Relaxed point defects in MoNb5Sb2 (P-4m2)

Each is one defect in a periodic cell, named by the atoms that it adds and removes. Nearby atoms may have rearranged, and its site needn't be the most stable one. Unless it was free, the lattice is the bulk crystal's, which may come from another functional.

One interstitial H atom (HMoNb5Sb2), relaxed in r2SCAN with the lattice free:
9
Lattice="5.2739 0 0 0 5.2739 0 5.2739 5.2739 5.2882" pbc="T T T"
Mo 0.01 0.011 0.007
H 2.647 2.648 0.007
Sb 2.647 5.285 1.31
Nb 3.983 2.648 1.375
Nb 6.584 2.648 1.375
Nb 5.284 5.285 2.651
Nb 7.921 3.984 3.927
Nb 7.921 6.585 3.927
Sb 5.284 7.922 3.992
